Relaxed structures from a DFT study of S on C's site at the coherent twin boundary on (111) in C (Fd-3m)

They can include metastable forms and reference structures, such as a clean host or a free molecule. Learned potentials proposed many of the starting structures, and made any amorphous part.

A guest at one site (C431S), relaxed in r2SCAN:
432
Lattice="7.5515 -4.3599 0 0 8.7197 0 0 0 37.0507" pbc="T T T"
C 6.276 -2.18 1.482
C 2.513 -0.008 1.484
C 5.026 -0.004 1.498
C 7.543 -0.005 1.497
C 1.25 2.18 1.484
C 3.774 2.178 1.483
C 6.284 2.173 1.498
C 2.51 4.354 1.498
C 5.025 4.355 1.498
C 7.538 4.351 1.483
C 1.251 6.524 1.482
C 3.767 6.534 1.497
C 7.526 -2.901 1.981
C 3.769 -0.733 2.012
C 6.284 -0.731 2.011
C 5.026 1.448 2.013
C 7.543 1.446 2.011
C 2.523 1.456 1.972
C 1.25 3.63 2.012
C 3.767 3.628 2.013
C 6.282 3.626 2.01
C 2.51 5.806 2.011
C 5.025 5.808 2.011
C 1.251 7.967 1.98
C 7.512 -2.912 3.507
C 2.51 1.449 3.509
C 1.235 7.96 3.507
C 3.773 -0.736 3.559
C 6.287 -0.731 3.561
C 5.024 1.445 3.561
C 7.542 1.448 3.56
C 1.25 3.634 3.559
C 3.764 3.627 3.561
C 6.28 3.625 3.558
C 2.511 5.809 3.56
C 5.026 5.807 3.56
C 1.204 0.694 3.855
C 5.033 -1.46 4.079
C 7.547 -1.451 4.072
C 3.765 0.711 4.077
C 6.287 0.722 4.078
C 2.499 2.904 4.077
C 5.021 2.898 4.079
C 7.536 2.9 4.069
C 1.252 5.088 4.079
C 3.77 5.082 4.078
C 6.28 5.076 4.069
C 2.518 7.26 4.072
S 1.494 0.862 5.521
C 5.046 -1.457 5.629
C 7.528 -1.413 5.644
C 3.818 0.705 5.644
C 6.3 0.731 5.63
C 5.029 2.903 5.629
C 7.538 2.901 5.628
C 2.52 2.953 5.644
C 1.261 5.098 5.629
C 3.783 5.09 5.63
C 6.282 5.077 5.628
C 2.541 7.225 5.644
C 6.294 -2.18 6.15
C 7.548 0.028 6.145
C 6.287 2.172 6.141
C 5.025 4.358 6.141
C 1.259 6.54 6.15
C 3.799 6.521 6.145
C 2.662 -0.12 6.241
C 5.077 -0.007 6.15
C 3.773 2.178 6.155
C 1.227 2.365 6.241
C 7.461 4.307 6.175
C 2.533 4.4 6.151
C 3.79 -2.185 7.699
C 6.296 -2.178 7.693
C 2.547 -0.028 7.733
C 5.052 -0.001 7.698
C 1.249 2.219 7.733
C 3.782 2.183 7.696
C 6.295 2.181 7.691
C 0.004 4.374 7.699
C 2.526 4.375 7.698
C 5.037 4.36 7.691
C 7.545 4.356 7.693
C 1.262 6.54 7.693
C 5.04 -2.909 8.213
C 7.55 -2.9 8.213
C 3.802 -0.735 8.239
C 6.302 -0.722 8.216
C 2.528 1.459 8.218
C 5.041 1.454 8.212
C 3.78 3.638 8.212
C 6.293 3.632 8.22
C 1.265 3.66 8.239
C 0.001 5.819 8.213
C 2.526 5.818 8.216
C 1.264 7.987 8.213
C 5.041 -2.907 9.78
C 1.262 -0.726 9.779
C 3.792 -0.73 9.791
C 6.302 -0.724 9.782
C 0.003 1.455 9.779
C 2.524 1.457 9.781
C 5.04 1.455 9.779
C 1.264 3.648 9.791
C 3.78 3.637 9.779
C 6.293 3.633 9.782
C 0.003 5.818 9.78
C 2.524 5.819 9.782
C 3.784 -2.18 10.302
C 6.298 -2.178 10.297
C 0.003 0.001 10.295
C 2.524 0.001 10.297
C 5.044 0.002 10.301
C 1.263 2.185 10.297
C 3.782 2.183 10.296
C 6.297 2.182 10.298
C 0.005 4.366 10.302
C 2.524 4.366 10.301
C 5.038 4.361 10.298
C 1.263 6.543 10.297
C 3.781 -2.179 11.838
C 6.298 -2.178 11.836
C 0.004 0.002 11.834
C 2.522 0.002 11.835
C 5.041 0.003 11.838
C 1.263 2.182 11.835
C 3.781 2.182 11.835
C 6.297 2.182 11.836
C 0.004 4.364 11.838
C 2.523 4.363 11.838
C 5.038 4.362 11.836
C 1.263 6.542 11.836
C 6.297 -3.631 12.349
C 2.522 -1.452 12.349
C 1.263 0.729 12.348
C 3.781 0.729 12.349
C 0.004 2.909 12.349
C 2.522 2.909 12.349
C 5.039 2.908 12.349
C 0.004 7.269 12.349
C 5.04 -1.452 12.35
C 6.298 0.729 12.352
C 1.263 5.089 12.35
C 3.781 5.088 12.352
C 6.297 -3.632 13.888
C 2.521 -1.452 13.888
C 5.038 -1.452 13.889
C 1.262 0.728 13.887
C 3.779 0.728 13.888
C 6.297 0.729 13.89
C 0.004 2.908 13.888
C 2.521 2.908 13.888
C 5.038 2.908 13.888
C 1.262 5.088 13.889
C 3.78 5.088 13.89
C 0.004 7.268 13.888
C 5.038 -2.905 14.402
C 1.262 -0.725 14.401
C 3.779 -0.725 14.401
C 6.297 -0.725 14.402
C 0.004 1.455 14.401
C 2.521 1.455 14.401
C 5.038 1.455 14.402
C 1.262 3.635 14.401
C 3.779 3.634 14.402
C 6.296 3.635 14.401
C 0.004 5.815 14.402
C 2.521 5.815 14.402
C 5.037 -2.906 15.941
C 1.261 -0.726 15.94
C 3.778 -0.726 15.94
C 6.296 -0.726 15.94
C 0.003 1.454 15.94
C 2.52 1.454 15.94
C 5.037 1.454 15.94
C 1.261 3.634 15.94
C 3.778 3.634 15.94
C 6.296 3.634 15.94
C 0.003 5.814 15.941
C 2.52 5.814 15.94
C 3.778 -2.179 16.453
C 6.296 -2.179 16.453
C 0.003 0.001 16.453
C 2.52 0.001 16.453
C 5.037 0.001 16.453
C 1.261 2.181 16.453
C 3.778 2.181 16.453
C 6.295 2.181 16.453
C 0.003 4.361 16.453
C 2.52 4.361 16.453
C 5.037 4.361 16.453
C 1.261 6.541 16.453
C 3.777 -2.18 17.992
C 6.295 -2.18 17.992
C 0.002 0 17.992
C 2.519 0 17.992
C 5.036 0 17.992
C 1.26 2.18 17.992
C 3.777 2.18 17.992
C 6.295 2.18 17.992
C 0.002 4.36 17.992
C 2.519 4.36 17.992
C 5.036 4.36 17.992
C 1.26 6.54 17.992
C 6.294 -3.633 18.505
C 2.519 -1.453 18.505
C 5.036 -1.453 18.505
C 1.26 0.727 18.505
C 3.777 0.727 18.505
C 6.294 0.727 18.505
C 0.001 2.907 18.505
C 2.519 2.907 18.505
C 5.036 2.907 18.505
C 1.26 5.087 18.505
C 3.777 5.087 18.505
C 0.001 7.267 18.505
C 6.294 -3.633 20.044
C 2.518 -1.454 20.044
C 5.035 -1.454 20.044
C 1.259 0.726 20.044
C 3.776 0.726 20.044
C 6.294 0.726 20.044
C 0.001 2.906 20.044
C 2.518 2.906 20.044
C 5.035 2.906 20.044
C 1.259 5.086 20.044
C 3.776 5.086 20.044
C 0.001 7.266 20.044
C 5.035 -2.907 20.557
C 1.259 -0.727 20.557
C 3.776 -0.727 20.557
C 6.293 -0.727 20.557
C 0 1.453 20.557
C 2.518 1.453 20.557
C 5.035 1.453 20.557
C 1.259 3.633 20.557
C 3.776 3.633 20.557
C 6.293 3.633 20.557
C 0 5.813 20.557
C 2.518 5.813 20.557
C 3.775 -0.728 22.096
C 6.292 -0.728 22.096
C 0 1.452 22.096
C 2.517 1.452 22.096
C 5.034 1.452 22.096
C 1.258 3.632 22.096
C 3.775 3.632 22.096
C 6.292 3.632 22.096
C 0 5.812 22.096
C 2.517 5.812 22.096
C 5.034 5.812 22.096
C 1.258 7.992 22.096
C 6.292 -2.181 22.609
C 2.516 -0.001 22.609
C 5.034 -0.001 22.609
C 1.258 2.179 22.609
C 3.775 2.179 22.609
C 6.292 2.179 22.609
C -0.001 4.359 22.609
C 2.516 4.359 22.609
C 5.034 4.359 22.609
C 1.258 6.539 22.609
C 3.775 6.539 22.609
C -0.001 8.719 22.609
C 6.291 -2.181 24.148
C 2.516 -0.002 24.148
C 5.033 -0.002 24.148
C 7.55 -0.002 24.148
C 1.257 2.178 24.148
C 3.774 2.178 24.148
C 6.291 2.178 24.148
C 2.516 4.358 24.148
C 5.033 4.358 24.148
C 7.55 4.358 24.148
C 1.257 6.538 24.148
C 3.774 6.538 24.148
C 5.033 -1.455 24.661
C 7.55 -1.455 24.661
C 1.257 0.725 24.661
C 3.774 0.725 24.661
C 6.291 0.725 24.661
C 2.515 2.905 24.661
C 5.033 2.905 24.661
C 7.55 2.905 24.661
C 1.257 5.085 24.661
C 3.774 5.085 24.661
C 6.291 5.085 24.661
C 2.515 7.265 24.661
C 5.032 -1.455 26.199
C 7.549 -1.455 26.199
C 1.256 0.725 26.199
C 3.773 0.725 26.199
C 6.29 0.725 26.199
C 2.515 2.904 26.199
C 5.032 2.904 26.199
C 7.549 2.904 26.199
C 1.256 5.084 26.199
C 3.773 5.084 26.199
C 6.29 5.084 26.199
C 2.515 7.264 26.199
C 7.549 -2.909 26.715
C 3.773 -0.729 26.715
C 6.29 -0.729 26.715
C 2.514 1.451 26.715
C 5.032 1.451 26.715
C 7.549 1.451 26.715
C 1.256 3.631 26.715
C 3.773 3.631 26.715
C 6.29 3.631 26.715
C 2.514 5.811 26.715
C 5.032 5.811 26.715
C 1.256 7.991 26.715
C 7.548 -2.909 28.278
C 3.772 -0.729 28.278
C 6.289 -0.729 28.278
C 2.513 1.45 28.278
C 5.031 1.45 28.278
C 7.548 1.45 28.278
C 1.255 3.63 28.278
C 3.772 3.63 28.278
C 6.289 3.63 28.278
C 2.513 5.81 28.278
C 5.031 5.81 28.278
C 1.255 7.99 28.278
C 5.03 -1.456 28.795
C 7.548 -1.456 28.795
C 1.255 0.724 28.795
C 3.772 0.724 28.795
C 6.289 0.724 28.795
C 2.513 2.904 28.795
C 5.03 2.904 28.795
C 7.548 2.904 28.795
C 1.255 5.084 28.795
C 3.772 5.084 28.795
C 6.289 5.084 28.795
C 2.513 7.263 28.795
C 5.03 -1.457 30.333
C 7.547 -1.457 30.333
C 1.254 0.723 30.332
C 3.771 0.723 30.333
C 6.288 0.723 30.332
C 2.512 2.903 30.333
C 5.03 2.903 30.333
C 7.547 2.903 30.333
C 1.254 5.083 30.333
C 3.771 5.083 30.332
C 6.288 5.083 30.333
C 2.512 7.263 30.333
C 6.288 -2.183 30.846
C 2.512 -0.004 30.846
C 5.029 -0.003 30.846
C 7.546 -0.004 30.846
C 1.254 2.176 30.846
C 3.771 2.176 30.846
C 6.288 2.176 30.846
C 2.512 4.356 30.846
C 5.029 4.356 30.846
C 7.547 4.356 30.846
C 1.254 6.536 30.846
C 3.771 6.536 30.846
C 6.287 -2.184 32.385
C 2.511 -0.004 32.385
C 5.028 -0.004 32.384
C 7.546 -0.004 32.384
C 1.253 2.176 32.385
C 3.77 2.176 32.385
C 6.287 2.176 32.384
C 2.511 4.356 32.384
C 5.029 4.356 32.384
C 7.546 4.356 32.385
C 1.253 6.536 32.385
C 3.77 6.536 32.384
C 7.545 -2.911 32.898
C 3.769 -0.731 32.897
C 6.287 -0.731 32.897
C 2.511 1.449 32.898
C 5.029 1.449 32.898
C 7.545 1.449 32.898
C 1.253 3.629 32.897
C 3.77 3.629 32.898
C 6.287 3.629 32.897
C 2.511 5.808 32.897
C 5.028 5.809 32.898
C 1.253 7.989 32.898
C 7.544 -2.911 34.437
C 3.769 -0.731 34.436
C 6.285 -0.731 34.436
C 2.511 1.449 34.437
C 5.028 1.449 34.437
C 7.545 1.448 34.437
C 1.252 3.628 34.436
C 3.77 3.629 34.437
C 6.286 3.629 34.436
C 2.51 5.808 34.436
C 5.027 5.809 34.437
C 1.252 7.988 34.437
C 5.026 -1.457 34.949
C 7.543 -1.457 34.949
C 3.77 0.722 34.95
C 2.511 2.903 34.95
C 5.029 2.903 34.949
C 7.544 2.901 34.949
C 1.252 5.08 34.949
C 6.285 5.082 34.949
C 2.51 7.26 34.949
C 1.251 0.722 34.95
C 6.286 0.722 34.951
C 3.769 5.082 34.951
C 5.024 -1.457 36.488
C 7.542 -1.457 36.487
C 1.251 0.721 36.489
C 3.77 0.722 36.489
C 6.285 0.721 36.492
C 2.511 2.903 36.489
C 5.029 2.903 36.488
C 7.543 2.899 36.488
C 1.251 5.078 36.488
C 3.768 5.081 36.492
C 6.283 5.082 36.488
C 2.51 7.258 36.487
C 6.279 -2.182 36.997
C 2.511 -0.008 36.999
C 5.027 -0.005 37.005
C 7.543 -0.005 37.004
C 1.249 2.178 36.999
C 3.774 2.178 36.998
C 6.285 2.174 37.005
C 2.51 4.354 37.005
C 5.026 4.355 37.005
C 7.541 4.353 36.998
C 1.251 6.528 36.997
C 3.768 6.534 37.004

A guest at one site (C431S), relaxed in r2SCAN:
432
Lattice="7.5515 -4.3599 0 0 8.7197 0 0 0 37.0507" pbc="T T T"
C 6.289 -2.225 1.483
C 2.521 -0.059 1.465
C 5.039 -0.045 1.495
C 1.259 2.133 1.484
C 3.78 2.135 1.483
C 6.293 2.133 1.489
C 0.001 4.31 1.496
C 2.517 4.31 1.496
C 5.03 4.315 1.495
C 7.548 4.301 1.465
C 1.259 6.468 1.451
C 3.776 6.493 1.489
C 1.259 7.895 1.935
C 7.542 -2.956 1.977
C 3.78 -0.773 2
C 6.298 -0.774 2.014
C 2.527 1.404 1.977
C 5.037 1.411 2.007
C 1.259 3.585 2.016
C 3.771 3.586 2.014
C 6.289 3.587 2
C 0 5.762 1.999
C 2.518 5.762 1.999
C 5.032 5.771 2.007
C 1.259 7.875 3.438
C 7.55 -2.974 3.5
C 3.783 -0.764 3.547
C 2.519 1.386 3.5
C 6.287 3.596 3.547
C 6.304 -0.771 3.57
C 5.036 1.419 3.554
C 7.548 1.411 3.551
C 1.259 3.589 3.573
C 3.765 3.589 3.57
C 2.521 5.77 3.551
C 5.033 5.779 3.554
C 1.259 0.542 3.819
C 7.546 2.864 4.042
C 2.523 7.224 4.042
C 5.041 -1.481 4.075
C 3.78 0.693 4.058
C 6.298 0.695 4.076
C 0.03 2.853 4.101
C 2.488 2.853 4.101
C 5.028 2.879 4.075
C 1.259 5.058 4.079
C 3.771 5.055 4.076
C 6.289 5.053 4.058
S 1.259 0.904 5.501
C 6.261 -3.614 5.619
C 2.521 -1.44 5.606
C 5.041 -1.437 5.627
C 3.808 0.745 5.619
C 6.3 0.747 5.629
C 5.029 2.922 5.627
C 7.548 2.92 5.606
C 1.259 5.109 5.632
C 3.769 5.107 5.629
C 0.001 2.958 5.686
C 2.516 2.959 5.686
C 3.781 -2.157 6.137
C 2.603 0.01 6.146
C 5.056 0.025 6.141
C 6.288 2.203 6.137
C 5.013 4.384 6.141
C 7.466 4.37 6.146
C 1.259 6.573 6.138
C 6.293 -2.152 6.161
C 7.547 0.047 6.164
C 3.777 2.208 6.161
C 2.522 4.407 6.164
C 1.259 2.384 6.38
C 7.548 -4.308 7.694
C 3.776 -2.136 7.689
C 6.29 -2.137 7.704
C 5.039 0.042 7.692
C 2.521 0.052 7.694
C 7.551 0.058 7.718
C 3.779 2.223 7.704
C 6.294 2.224 7.689
C 2.519 4.418 7.718
C 5.03 4.402 7.692
C 1.259 6.585 7.688
C 1.259 2.296 7.812
C 5.032 -2.863 8.213
C 7.547 -2.846 8.242
C 1.259 -0.678 8.198
C 3.781 -0.681 8.211
C 6.293 -0.678 8.221
C 2.522 1.514 8.242
C 5.037 1.497 8.213
C 7.548 1.506 8.217
C 3.776 3.682 8.221
C 6.289 3.679 8.211
C 2.521 5.866 8.217
C 1.259 3.724 8.293
C 5.032 -2.863 9.782
C 7.546 -2.86 9.796
C 1.259 -0.677 9.775
C 3.778 -0.681 9.78
C 6.293 -0.681 9.787
C 2.523 1.5 9.796
C 5.037 1.497 9.782
C 7.55 1.505 9.785
C 1.259 3.706 9.822
C 3.776 3.679 9.787
C 6.291 3.679 9.78
C 2.519 5.865 9.785
C 7.551 -4.315 10.299
C 3.776 -2.133 10.299
C 6.29 -2.135 10.305
C 2.519 0.045 10.299
C 5.035 0.045 10.3
C 7.548 0.054 10.316
C 1.259 2.231 10.314
C 3.779 2.225 10.305
C 6.293 2.226 10.299
C 2.521 4.414 10.316
C 5.034 4.404 10.3
C 1.259 6.589 10.298
C 3.777 -2.138 11.84
C 6.291 -2.139 11.842
C 0 0.039 11.839
C 2.517 0.039 11.839
C 5.034 0.041 11.84
C 7.547 0.045 11.847
C 1.259 2.221 11.845
C 3.778 2.221 11.842
C 6.292 2.222 11.84
C 2.522 4.405 11.847
C 5.035 4.401 11.84
C 1.259 6.583 11.839
C 6.293 -3.594 12.353
C 2.518 -1.414 12.353
C 5.034 -1.414 12.354
C 7.55 -1.413 12.356
C 1.259 0.765 12.354
C 3.776 0.765 12.353
C 6.291 0.768 12.357
C 2.519 2.947 12.356
C 5.035 2.946 12.354
C 1.259 5.128 12.356
C 3.778 5.128 12.357
C 0 7.306 12.353
C 6.293 -3.599 13.892
C 2.517 -1.419 13.892
C 5.034 -1.419 13.893
C 1.259 0.76 13.892
C 3.776 0.76 13.892
C 6.292 0.762 13.894
C -0.001 2.941 13.893
C 2.518 2.941 13.893
C 5.035 2.941 13.893
C 1.259 5.122 13.893
C 3.778 5.122 13.894
C 0 7.3 13.892
C 5.035 -2.874 14.406
C 1.259 -0.695 14.405
C 3.776 -0.694 14.405
C 6.293 -0.694 14.406
C 0 1.485 14.405
C 2.517 1.485 14.405
C 5.034 1.486 14.406
C 1.259 3.666 14.405
C 3.777 3.666 14.406
C 6.293 3.666 14.405
C 0 5.846 14.405
C 2.518 5.846 14.405
C 5.035 -2.879 15.944
C 1.259 -0.7 15.943
C 3.776 -0.7 15.943
C 6.293 -0.699 15.944
C 0 1.48 15.943
C 2.517 1.48 15.943
C 5.034 1.481 15.944
C 1.259 3.66 15.943
C 3.776 3.66 15.944
C 6.293 3.66 15.943
C 0 5.84 15.944
C 2.518 5.84 15.944
C 3.776 -2.154 16.456
C 6.293 -2.154 16.456
C 0 0.025 16.456
C 2.517 0.025 16.456
C 5.034 0.025 16.456
C 1.259 2.205 16.456
C 3.776 2.205 16.456
C 6.293 2.205 16.456
C 0 4.385 16.456
C 2.517 4.385 16.456
C 5.035 4.385 16.456
C 1.259 6.565 16.456
C 3.776 -2.16 17.995
C 6.293 -2.16 17.995
C 0 0.02 17.994
C 2.517 0.02 17.994
C 5.034 0.02 17.995
C 1.259 2.2 17.994
C 3.776 2.2 17.995
C 6.293 2.2 17.995
C 0 4.38 17.994
C 2.517 4.38 17.994
C 5.035 4.38 17.995
C 1.259 6.56 17.994
C 6.293 -3.615 18.507
C 2.517 -1.435 18.507
C 5.035 -1.435 18.507
C 1.259 0.745 18.507
C 3.776 0.745 18.507
C 6.293 0.745 18.507
C 0 2.925 18.507
C 2.517 2.925 18.507
C 5.035 2.925 18.507
C 1.259 5.105 18.507
C 3.776 5.105 18.507
C 0 7.285 18.507
C 6.293 -3.621 20.045
C 2.517 -1.441 20.045
C 5.035 -1.441 20.045
C 1.259 0.739 20.045
C 3.776 0.739 20.045
C 6.293 0.739 20.045
C 0 2.919 20.045
C 2.517 2.919 20.045
C 5.035 2.919 20.045
C 1.259 5.099 20.045
C 3.776 5.099 20.045
C 0 7.279 20.045
C 5.035 -2.896 20.558
C 1.259 -0.716 20.558
C 3.776 -0.716 20.558
C 6.293 -0.716 20.558
C 0 1.464 20.558
C 2.517 1.464 20.558
C 5.035 1.464 20.558
C 1.259 3.644 20.558
C 3.776 3.644 20.558
C 6.293 3.644 20.558
C 0 5.824 20.558
C 2.517 5.824 20.558
C 5.035 -2.901 22.096
C 1.259 -0.721 22.096
C 3.776 -0.721 22.096
C 6.293 -0.721 22.096
C 0 1.459 22.096
C 2.517 1.459 22.096
C 5.035 1.459 22.096
C 1.259 3.639 22.096
C 3.776 3.639 22.096
C 6.293 3.639 22.096
C 0 5.819 22.096
C 2.517 5.819 22.096
C 3.776 -2.176 22.609
C 6.293 -2.176 22.609
C 0 0.004 22.609
C 2.517 0.004 22.609
C 5.035 0.004 22.609
C 1.259 2.184 22.609
C 3.776 2.184 22.609
C 6.293 2.184 22.609
C 0 4.364 22.609
C 2.517 4.364 22.609
C 5.035 4.364 22.609
C 1.259 6.544 22.609
C 6.293 -2.182 24.147
C 2.517 -0.002 24.147
C 5.035 -0.002 24.147
C 1.259 2.178 24.147
C 3.776 2.178 24.147
C 6.293 2.178 24.147
C 0 4.358 24.147
C 2.517 4.358 24.147
C 5.035 4.358 24.147
C 1.259 6.538 24.147
C 3.776 6.538 24.147
C 0 8.718 24.147
C 5.035 -1.457 24.66
C 1.259 0.723 24.66
C 3.776 0.723 24.66
C 6.293 0.723 24.66
C 0 2.903 24.66
C 2.517 2.903 24.66
C 5.035 2.903 24.66
C 1.259 5.083 24.66
C 3.776 5.083 24.66
C 6.293 5.083 24.66
C 0 7.263 24.66
C 2.517 7.263 24.66
C 5.035 -1.462 26.197
C 1.259 0.718 26.197
C 3.776 0.718 26.197
C 6.293 0.718 26.197
C 0 2.898 26.197
C 2.517 2.898 26.197
C 5.035 2.898 26.197
C 1.259 5.078 26.197
C 3.776 5.078 26.197
C 6.293 5.078 26.197
C 0 7.257 26.197
C 2.517 7.257 26.197
C 3.776 -0.737 26.713
C 6.293 -0.737 26.713
C 0 1.443 26.713
C 2.517 1.443 26.713
C 5.035 1.443 26.713
C 1.259 3.623 26.713
C 3.776 3.623 26.713
C 6.293 3.623 26.713
C 0 5.802 26.713
C 2.517 5.802 26.713
C 5.035 5.802 26.713
C 1.259 7.982 26.713
C 3.776 -0.744 28.276
C 6.293 -0.744 28.276
C 0 1.436 28.275
C 2.517 1.436 28.275
C 5.035 1.436 28.276
C 1.259 3.616 28.276
C 3.776 3.616 28.276
C 6.293 3.616 28.276
C 0 5.796 28.276
C 2.517 5.796 28.276
C 5.035 5.796 28.276
C 1.259 7.976 28.275
C 5.035 -1.472 28.792
C 1.259 0.708 28.792
C 3.776 0.708 28.792
C 6.293 0.708 28.792
C 0 2.888 28.792
C 2.517 2.888 28.792
C 5.035 2.888 28.792
C 1.259 5.068 28.792
C 3.776 5.068 28.792
C 6.293 5.068 28.792
C 0 7.248 28.792
C 2.517 7.248 28.792
C 5.035 -1.477 30.329
C 1.259 0.702 30.329
C 3.776 0.702 30.329
C 6.293 0.702 30.329
C 0 2.882 30.329
C 2.517 2.882 30.329
C 5.035 2.882 30.329
C 1.259 5.062 30.329
C 3.776 5.062 30.329
C 6.293 5.062 30.329
C 0 7.242 30.329
C 2.517 7.242 30.329
C 6.293 -2.206 30.842
C 2.517 -0.026 30.842
C 5.035 -0.026 30.842
C 1.259 2.154 30.841
C 3.776 2.154 30.842
C 6.293 2.154 30.841
C 0 4.334 30.841
C 2.517 4.334 30.841
C 5.034 4.334 30.842
C 1.259 6.514 30.842
C 3.776 6.514 30.841
C 0 8.694 30.842
C 6.293 -2.211 32.38
C 2.518 -0.031 32.38
C 5.035 -0.031 32.38
C 1.259 2.148 32.379
C 3.776 2.149 32.38
C 6.293 2.149 32.38
C 0 4.328 32.379
C 2.517 4.328 32.379
C 5.034 4.329 32.38
C 1.259 6.508 32.38
C 3.776 6.509 32.38
C 0 8.689 32.38
C 3.776 -0.759 32.892
C 6.293 -0.759 32.893
C 0 1.42 32.893
C 2.518 1.42 32.893
C 5.035 1.421 32.893
C 1.259 3.599 32.891
C 3.776 3.6 32.893
C 6.293 3.601 32.892
C 0 5.779 32.892
C 2.518 5.779 32.892
C 5.034 5.781 32.893
C 1.259 7.96 32.892
C 3.776 -0.765 34.43
C 6.293 -0.765 34.432
C -0.001 1.415 34.432
C 2.518 1.415 34.432
C 5.035 1.416 34.432
C 1.259 3.593 34.429
C 3.776 3.595 34.432
C 6.293 3.595 34.43
C 0 5.773 34.429
C 2.517 5.773 34.429
C 5.034 5.776 34.432
C 1.259 7.954 34.43
C 5.034 -1.492 34.944
C 1.259 0.687 34.944
C 3.778 0.688 34.944
C 6.294 0.687 34.945
C 0 2.867 34.944
C 2.518 2.867 34.944
C 5.035 2.868 34.944
C 1.259 5.041 34.939
C 3.776 5.047 34.945
C 6.291 5.048 34.944
C -0.001 7.225 34.941
C 2.518 7.225 34.941
C 5.034 -1.496 36.484
C 7.55 -1.497 36.484
C 1.259 0.682 36.481
C 3.779 0.683 36.482
C 6.294 0.682 36.486
C 2.519 2.863 36.484
C 5.035 2.864 36.484
C 1.259 5.034 36.475
C 3.775 5.042 36.486
C 6.29 5.043 36.482
C -0.001 7.217 36.476
C 2.518 7.217 36.476
C 6.289 -2.222 36.995
C 2.521 -0.049 36.987
C 5.037 -0.044 37.001
C 1.259 2.137 36.996
C 3.78 2.138 36.995
C 6.293 2.135 36.997
C 0.001 4.312 36.999
C 2.517 4.312 36.999
C 5.032 4.316 37.001
C 7.548 4.311 36.987
C 1.259 6.478 36.977
C 3.776 6.494 36.997
